Relaxed point defects in Al17N18H3 (Cm)

Each is one defect in a periodic cell, named by the atoms that it adds and removes. Nearby atoms may have rearranged, and its site needn't be the most stable one. Unless it was free, the lattice is the bulk crystal's, which may come from another functional.

One N vacancy (Al34H6N35, charge +3), loosely relaxed in r2SCAN:
75
Lattice="0 -9.3618 0 -8.1159 -4.6809 0.0033 0.004 0 -9.9618" pbc="T T T"
Al -2.152 -9.36 -9.843
H -7.34 -12.665 -8.909
H -7.369 -6.179 -8.899
N -4.511 -10.928 -8.096
N -7.215 -9.364 -8.085
N -4.51 -7.807 -8.091
N -1.804 -6.245 -8.086
N -4.514 -4.683 -8.089
N -1.807 -3.127 -8.087
N -1.782 -9.364 -8.047
N -7.243 -12.524 -7.905
N -7.243 -6.22 -7.891
Al -5.413 -9.366 -7.484
Al -2.721 -7.765 -7.466
Al -5.366 -6.243 -7.467
Al -0.026 -6.201 -7.472
Al -2.705 -4.685 -7.488
Al -0.033 -3.172 -7.458
Al -5.37 -3.122 -7.469
Al -2.721 -1.598 -7.472
Al -0.054 -9.366 -7.285
N -5.408 -9.36 -5.594
N -2.713 -7.792 -5.59
N -5.397 -6.245 -5.587
N -0.005 -6.225 -5.594
N -2.703 -4.682 -5.604
N -5.395 -3.115 -5.592
N -0.007 -3.136 -5.585
N -2.713 -1.566 -5.597
N -0.007 -9.364 -5.37
Al -7.164 -12.395 -5.02
Al -4.509 -10.914 -5.001
Al -7.204 -9.365 -5.004
Al -1.908 -9.364 -5.003
Al -4.51 -7.812 -4.998
Al -7.164 -6.334 -5.009
Al -1.809 -6.233 -5.004
Al -4.493 -4.681 -5.014
Al -1.814 -3.132 -5.006
Al -8.113 -4.685 -3.154
N -7.196 -12.465 -3.101
N -4.499 -10.918 -3.102
N -7.209 -9.368 -3.115
N -1.828 -9.365 -3.09
N -4.496 -7.811 -3.1
N -7.193 -6.269 -3.091
N -1.81 -6.248 -3.109
N -4.498 -4.687 -3.129
N -1.814 -3.121 -3.114
Al -5.38 -6.239 -2.575
Al -0.012 -6.227 -2.576
Al -5.382 -3.127 -2.584
Al -0.016 -3.143 -2.587
Al -5.412 -9.362 -2.535
Al -2.702 -7.791 -2.524
Al -2.702 -4.681 -2.541
Al -2.705 -1.574 -2.527
N -5.288 -6.216 -0.665
N -0.067 -6.13 -0.667
N -0.063 -3.189 -0.672
N -5.293 -3.144 -0.673
N -2.713 -10.923 -0.608
N -5.414 -9.356 -0.619
N -2.709 -7.792 -0.604
N -2.684 -4.675 -0.63
H -7.735 -6.98 -0.455
H -6.262 -12.578 -0.37
H -7.686 -11.65 -0.372
H -6.252 -6.13 -0.354
Al -4.541 -10.909 -0.02
Al -7.186 -9.34 -0.004
Al -4.536 -7.812 -0.016
Al -1.834 -6.223 -0.01
Al -4.429 -4.679 -0.006
Al -1.834 -3.13 -0.011

One N vacancy (Al34H6N35, charge +1), loosely relaxed in r2SCAN:
75
Lattice="0 -9.3618 0 -8.1159 -4.6809 0.0033 0.004 0 -9.9618" pbc="T T T"
H -7.323 -12.651 -8.957
H -7.329 -6.08 -8.956
N -4.512 -10.924 -8.084
N -7.216 -9.362 -8.075
N -1.777 -9.364 -8.12
N -4.51 -7.806 -8.084
N -1.806 -6.242 -8.087
N -4.513 -4.685 -8.081
N -1.806 -3.124 -8.086
N -7.224 -12.498 -7.946
N -7.225 -6.229 -7.945
Al -2.698 -10.911 -7.512
Al -5.408 -9.362 -7.486
Al -2.698 -7.813 -7.511
Al -5.379 -6.246 -7.464
Al -0.024 -6.214 -7.47
Al -2.703 -4.682 -7.492
Al -5.379 -3.118 -7.464
Al -0.024 -3.147 -7.466
Al -0.051 -9.361 -7.397
N -5.42 -12.479 -5.574
N -2.708 -10.915 -5.61
N -5.413 -9.361 -5.598
N -2.707 -7.805 -5.61
N -5.421 -6.242 -5.574
N -0.004 -6.243 -5.58
N -2.708 -4.679 -5.605
N -0.004 -3.114 -5.576
N -0.015 -9.36 -5.539
Al -7.226 -12.49 -4.962
Al -4.506 -10.915 -5.009
Al -7.21 -9.363 -5.01
Al -1.82 -9.362 -4.983
Al -4.506 -7.811 -5.01
Al -7.225 -6.234 -4.959
Al -1.819 -6.246 -5.014
Al -4.506 -4.682 -5.013
Al -1.819 -3.117 -5.013
N -4.513 -10.92 -3.112
N -7.212 -9.364 -3.123
N -1.831 -9.365 -3.099
N -4.512 -7.81 -3.112
N -1.821 -6.244 -3.119
N -4.507 -4.685 -3.128
N -1.821 -3.124 -3.119
N -7.226 -12.49 -3.05
N -7.225 -6.237 -3.046
Al -5.399 -6.242 -2.57
Al -0.018 -6.224 -2.573
Al -5.4 -3.123 -2.572
Al -0.018 -3.137 -2.574
Al -2.714 -10.924 -2.52
Al -5.415 -9.362 -2.529
Al -2.714 -7.802 -2.518
Al -2.714 -4.682 -2.534
Al -0.045 -9.361 -2.404
N -5.276 -6.241 -0.661
N -0.077 -6.125 -0.665
N -0.077 -3.219 -0.665
N -5.288 -3.129 -0.661
N -5.415 -9.361 -0.614
N -2.701 -7.799 -0.611
N -2.708 -4.681 -0.622
N -2.706 -1.566 -0.614
H -7.844 -6.958 -0.455
H -6.277 -12.598 -0.412
H -7.814 -11.732 -0.436
H -6.256 -6.165 -0.391
Al -1.707 -9.363 -0.102
Al -4.491 -10.889 -0.015
Al -7.186 -9.354 -0.001
Al -4.48 -7.84 -0.017
Al -1.849 -6.236 -0.021
Al -4.457 -4.684 -0.006
Al -1.852 -3.129 -0.02

One N vacancy (Al34H6N35, charge -1), loosely relaxed in r2SCAN:
75
Lattice="0 -9.3618 0 -8.1159 -4.6809 0.0033 0.004 0 -9.9618" pbc="T T T"
Al -4.477 -10.911 -9.922
Al -1.801 -9.397 -9.949
Al -7.158 -9.329 -9.882
Al -4.477 -7.84 -9.899
Al -1.805 -6.252 -9.906
Al -4.429 -4.702 -9.907
Al -1.81 -3.15 -9.923
N -1.754 -9.386 -8.067
N -4.473 -10.931 -8.038
N -7.177 -9.365 -8.006
N -4.478 -7.822 -8.011
N -1.773 -6.257 -8.022
N -4.467 -4.705 -8.031
N -1.767 -3.147 -8.035
N -7.177 -12.491 -7.928
N -7.174 -6.266 -7.909
Al -2.662 -7.824 -7.456
Al -8.029 -4.698 -7.482
Al -5.406 -3.139 -7.462
Al -2.662 -1.581 -7.465
Al -8.061 -10.961 -7.447
Al -5.382 -9.374 -7.417
Al -8.06 -7.78 -7.421
Al -5.415 -6.257 -7.425
Al -2.669 -4.699 -7.435
N -2.673 -7.822 -5.558
N -5.332 -3.137 -5.557
N -2.676 -1.589 -5.575
N -8.091 -10.918 -5.537
N -5.378 -9.376 -5.517
N -8.091 -7.828 -5.495
N -5.361 -6.26 -5.499
N -8.107 -4.69 -5.529
N -2.668 -4.699 -5.548
Al -7.162 -12.497 -5.049
Al -4.469 -10.942 -4.964
Al -1.781 -9.394 -4.991
Al -1.767 -6.261 -4.968
Al -7.195 -6.237 -4.976
Al -4.465 -4.7 -4.963
Al -1.775 -3.143 -4.961
Al -7.193 -9.39 -4.924
Al -4.461 -7.82 -4.928
N -7.092 -12.502 -3.155
N -4.478 -10.942 -3.058
N -1.837 -9.442 -3.119
N -1.79 -6.247 -3.083
N -4.462 -4.707 -3.063
N -1.787 -3.151 -3.06
N -7.198 -9.406 -3.023
N -4.457 -7.823 -3.021
N -7.217 -6.208 -3.018
Al -5.388 -9.38 -2.468
Al -0.053 -9.251 -2.516
Al -8.09 -7.81 -2.506
Al -5.393 -6.252 -2.503
Al -2.67 -4.712 -2.487
Al -5.364 -3.147 -2.531
Al -2.687 -1.597 -2.489
Al -8.112 -11.064 -2.444
Al -2.583 -7.839 -2.429
H -0.739 -7.95 -1.674
N -5.389 -9.37 -0.551
N -5.282 -6.25 -0.589
N -2.676 -4.702 -0.575
N -0.04 -3.195 -0.601
N -5.281 -3.148 -0.609
N -2.697 -1.593 -0.576
H -0.268 -0.354 -0.647
N -2.705 -7.823 -0.509
N -0.023 -6.105 -0.541
H -6.207 -12.564 -0.161
H -7.787 -7.006 -0.202
H -7.739 -11.618 -0.083
H -6.197 -6.185 -0.127

One N vacancy (Al34H6N35, charge -3), loosely relaxed in r2SCAN:
75
Lattice="0 -9.3618 0 -8.1159 -4.6809 0.0033 0.004 0 -9.9618" pbc="T T T"
Al -1.841 -6.241 -9.953
Al -1.82 -3.099 -9.959
Al -4.432 -10.853 -9.921
Al -7.176 -9.323 -9.926
Al -4.45 -7.838 -9.914
Al -4.455 -4.675 -9.914
H -0.047 -0.806 -9.452
N -1.828 -9.337 -8.068
N -1.805 -6.228 -8.06
N -1.795 -3.118 -8.064
N -7.202 -12.484 -7.963
N -4.5 -10.906 -8.033
N -7.205 -9.372 -8.046
N -4.496 -7.811 -8.024
N -4.491 -4.683 -8.034
Al -8.084 -4.72 -7.601
Al -5.443 -12.478 -7.471
Al -8.097 -10.967 -7.484
Al -2.684 -10.887 -7.484
Al -2.687 -7.81 -7.474
N -7.158 -6.316 -7.548
Al -2.694 -4.669 -7.457
Al -5.405 -9.351 -7.43
Al -8.111 -7.823 -7.406
Al -5.379 -6.253 -7.387
N -5.399 -12.474 -5.561
N -2.729 -10.932 -5.584
N -0.057 -9.32 -5.598
N -2.728 -7.777 -5.577
N -0.029 -6.212 -5.581
N -2.714 -4.671 -5.569
N -5.42 -9.348 -5.527
N -5.331 -6.227 -5.492
N -0.066 -3.2 -5.518
Al -7.241 -6.233 -5.194
Al -7.249 -12.486 -5.053
Al -7.237 -9.376 -4.952
Al -1.814 -9.352 -5.016
Al -1.82 -6.238 -4.988
Al -4.505 -4.663 -4.953
Al -1.835 -3.118 -4.968
Al -4.522 -10.93 -4.94
Al -4.503 -7.781 -4.904
N -7.264 -12.398 -3.177
N -1.924 -9.355 -3.177
N -7.3 -6.261 -3.218
N -7.234 -9.355 -3.062
N -1.838 -6.23 -3.083
N -4.49 -4.658 -3.082
N -1.851 -3.119 -3.076
N -4.559 -10.947 -3.035
N -4.559 -7.755 -3.01
Al -0.025 -3.081 -2.579
Al -2.726 -10.889 -2.494
Al -5.426 -9.347 -2.478
Al -2.717 -7.815 -2.461
Al -0.031 -6.24 -2.536
Al -5.573 -6.099 -2.457
Al -2.73 -4.673 -2.492
Al -8.11 -13.986 -2.372
Al -5.537 -3.21 -2.449
H -6.506 -4.671 -1.632
N -0.047 -3.181 -0.65
N -5.402 -9.35 -0.561
N -2.699 -7.79 -0.558
N -0.065 -6.097 -0.625
N -2.698 -4.668 -0.585
N -2.67 -1.541 -0.59
N -5.277 -6.265 -0.533
N -5.253 -3.066 -0.543
H -7.795 -11.66 -0.256
H -7.879 -6.939 -0.259
H -6.178 -12.518 -0.099
Al -1.478 -9.378 -0.118
H -6.21 -6.152 -0.116

One N vacancy (Al34H6N35, charge -2, atomic moments summing to 0.4 μB), loosely relaxed in r2SCAN:
75
Lattice="0 -9.3618 0 -8.1159 -4.6809 0.0033 0.004 0 -9.9618" pbc="T T T"
Al -4.452 -10.863 -9.914
Al -7.178 -9.333 -9.917
Al -4.454 -7.842 -9.903
Al -1.831 -6.239 -9.938
Al -4.449 -4.678 -9.91
Al -1.829 -3.11 -9.946
H -0.114 -0.499 -9.874
N -1.805 -3.12 -8.053
N -4.5 -10.905 -8.028
N -7.208 -9.362 -8.041
N -1.823 -9.351 -8.038
N -4.496 -7.813 -8.016
N -1.809 -6.235 -8.048
N -4.496 -4.682 -8.033
N -7.208 -12.47 -7.934
N -7.184 -6.281 -7.81
Al -5.441 -12.477 -7.467
Al -8.101 -10.948 -7.473
Al -2.694 -10.904 -7.456
Al -8.075 -4.694 -7.549
Al -5.411 -9.354 -7.425
Al -8.102 -7.786 -7.441
Al -2.694 -7.807 -7.447
Al -5.421 -6.246 -7.427
Al -2.702 -4.675 -7.449
N -2.722 -10.928 -5.559
N -0.034 -9.347 -5.577
N -0.035 -6.201 -5.574
N -2.717 -4.678 -5.558
N -5.389 -3.115 -5.561
N -5.418 -9.353 -5.523
N -2.718 -7.792 -5.548
N -5.378 -6.236 -5.519
N -0.044 -3.162 -5.543
Al -7.234 -12.471 -5.078
Al -7.241 -6.24 -5.083
Al -7.235 -9.365 -4.962
Al -1.801 -9.364 -4.988
Al -1.817 -6.238 -4.975
Al -4.517 -4.674 -4.96
Al -1.826 -3.125 -4.971
Al -4.521 -10.933 -4.939
Al -4.511 -7.785 -4.919
N -7.239 -12.394 -3.2
N -7.283 -6.28 -3.168
N -7.23 -9.359 -3.063
N -1.844 -9.379 -3.114
N -1.833 -6.238 -3.071
N -4.511 -4.675 -3.074
N -1.843 -3.132 -3.074
N -4.544 -10.942 -3.035
N -4.533 -7.772 -3.017
Al -0.027 -3.108 -2.557
Al -8.046 -13.981 -2.459
Al -2.723 -10.913 -2.491
Al -5.422 -9.353 -2.476
Al -2.693 -7.824 -2.461
Al -0.022 -6.249 -2.536
Al -5.534 -6.148 -2.451
Al -2.735 -4.684 -2.492
Al -5.518 -3.192 -2.454
H -6.616 -4.66 -1.546
N -2.685 -10.905 -0.583
N -5.403 -9.351 -0.559
N -0.057 -6.122 -0.618
N -2.693 -4.676 -0.584
N -0.057 -3.191 -0.637
N -2.68 -7.811 -0.547
N -5.256 -6.269 -0.547
N -5.252 -3.076 -0.549
H -7.829 -6.978 -0.252
H -7.765 -11.659 -0.216
H -6.17 -12.531 -0.095
H -6.177 -6.171 -0.1
Al -1.673 -9.375 -0.011

One N vacancy (Al34H6N35, atomic moments summing to 0.3 μB), loosely relaxed in r2SCAN:
75
Lattice="0 -9.3618 0 -8.1159 -4.6809 0.0033 0.004 0 -9.9618" pbc="T T T"
H -7.295 -12.687 -8.936
H -7.365 -6.015 -8.942
N -4.516 -10.927 -8.095
N -7.217 -9.373 -8.074
N -1.783 -9.364 -8.115
N -4.52 -7.811 -8.085
N -1.808 -6.243 -8.096
N -4.516 -4.691 -8.082
N -1.803 -3.132 -8.097
N -7.217 -12.501 -7.943
N -7.214 -6.257 -7.899
Al -2.698 -10.917 -7.533
Al -5.412 -9.365 -7.486
Al -2.705 -7.815 -7.529
Al -5.388 -6.257 -7.452
Al -0.028 -6.221 -7.477
Al -2.706 -4.684 -7.498
Al -0.019 -3.151 -7.462
Al -5.373 -3.121 -7.465
Al -0.047 -9.383 -7.414
N -5.422 -12.484 -5.578
N -5.42 -9.362 -5.595
N -2.719 -7.798 -5.627
N -5.421 -6.243 -5.558
N -0.006 -6.247 -5.587
N -2.715 -4.683 -5.609
N -0.01 -3.122 -5.568
N -2.716 -1.569 -5.633
N -0.024 -9.358 -5.545
Al -7.231 -12.493 -4.967
Al -4.508 -10.918 -5.015
Al -7.22 -9.366 -5.001
Al -1.841 -9.366 -5.022
Al -4.508 -7.81 -5.001
Al -1.823 -6.25 -5.021
Al -7.235 -6.232 -4.956
Al -4.51 -4.688 -5.008
Al -1.822 -3.123 -5.018
N -1.878 -9.378 -3.167
N -7.227 -12.492 -3.068
N -4.527 -10.929 -3.117
N -7.226 -9.368 -3.112
N -4.521 -7.804 -3.103
N -1.829 -6.25 -3.126
N -4.512 -4.688 -3.123
N -1.831 -3.128 -3.125
N -7.253 -6.212 -3.042
Al -5.428 -6.238 -2.552
Al -0.028 -6.244 -2.567
Al -5.414 -3.129 -2.573
Al -0.025 -3.121 -2.564
Al -2.721 -10.923 -2.533
Al -5.421 -9.362 -2.534
Al -2.706 -7.819 -2.506
Al -2.716 -4.686 -2.535
Al -0.11 -9.324 -2.372
N -5.3 -6.241 -0.651
N -0.078 -6.137 -0.659
N -0.069 -3.233 -0.669
N -5.28 -3.126 -0.663
N -5.419 -9.361 -0.62
N -2.714 -7.806 -0.602
N -2.705 -4.677 -0.627
N -2.696 -1.555 -0.628
H -6.261 -12.604 -0.385
H -7.83 -11.747 -0.418
H -7.834 -6.971 -0.365
H -6.289 -6.085 -0.338
Al -1.604 -9.364 -0.137
Al -4.477 -10.881 -0.026
Al -7.192 -9.361 -0.002
Al -4.49 -7.83 -0.02
Al -1.863 -6.244 -0.033
Al -4.459 -4.696 -0.012
Al -1.839 -3.118 -0.034

One N vacancy (Al34H6N35, charge +2, atomic moments summing to 0.3 μB), loosely relaxed in r2SCAN:
75
Lattice="0 -9.3618 0 -8.1159 -4.6809 0.0033 0.004 0 -9.9618" pbc="T T T"
H -7.304 -12.62 -8.944
H -7.311 -6.111 -8.944
N -4.514 -10.925 -8.085
N -7.214 -9.363 -8.077
N -1.79 -9.365 -8.096
N -4.513 -7.805 -8.085
N -1.808 -6.243 -8.084
N -4.512 -4.684 -8.081
N -1.808 -3.125 -8.083
N -7.229 -12.5 -7.932
N -7.229 -6.228 -7.932
Al -5.409 -9.362 -7.481
Al -2.71 -7.795 -7.492
Al -5.374 -6.244 -7.463
Al -0.028 -6.206 -7.468
Al -2.705 -4.682 -7.486
Al -0.028 -3.156 -7.465
Al -5.374 -3.121 -7.462
Al -2.711 -1.568 -7.493
Al -0.053 -9.362 -7.38
N -5.413 -12.479 -5.577
N -2.708 -10.918 -5.601
N -5.41 -9.361 -5.594
N -2.708 -7.802 -5.601
N -5.413 -6.243 -5.577
N -0.006 -6.237 -5.582
N -2.705 -4.679 -5.601
N -0.006 -3.121 -5.579
N -0.013 -9.36 -5.508
Al -7.209 -12.464 -4.993
Al -4.507 -10.915 -5.005
Al -7.206 -9.363 -5.008
Al -1.841 -9.363 -4.999
Al -4.507 -7.812 -5.006
Al -7.208 -6.261 -4.993
Al -1.817 -6.242 -5.009
Al -4.5 -4.682 -5.013
Al -1.818 -3.122 -5.008
N -7.212 -12.475 -3.068
N -4.507 -10.917 -3.107
N -7.209 -9.364 -3.119
N -1.827 -9.364 -3.092
N -4.506 -7.812 -3.108
N -7.212 -6.252 -3.066
N -1.818 -6.245 -3.113
N -4.504 -4.685 -3.128
N -1.818 -3.122 -3.114
Al -0.016 -9.361 -2.707
Al -5.384 -6.242 -2.572
Al -0.019 -6.217 -2.573
Al -5.384 -3.122 -2.574
Al -0.019 -3.145 -2.574
Al -5.413 -9.362 -2.526
Al -2.714 -7.793 -2.521
Al -2.711 -4.681 -2.531
Al -2.715 -1.57 -2.522
N -5.282 -6.235 -0.664
N -0.077 -6.132 -0.664
N -0.076 -3.214 -0.665
N -5.29 -3.133 -0.663
N -5.415 -9.361 -0.61
N -2.704 -7.799 -0.611
N -2.705 -4.681 -0.62
N -2.707 -1.564 -0.612
H -6.274 -12.572 -0.398
H -7.779 -11.715 -0.419
H -7.803 -6.979 -0.435
H -6.258 -6.179 -0.383
Al -4.507 -10.897 -0.012
Al -7.187 -9.355 0.001
Al -1.882 -9.363 -0.017
Al -4.5 -7.832 -0.013
Al -1.846 -6.231 -0.012
Al -4.454 -4.683 -0.002
Al -1.848 -3.133 -0.012
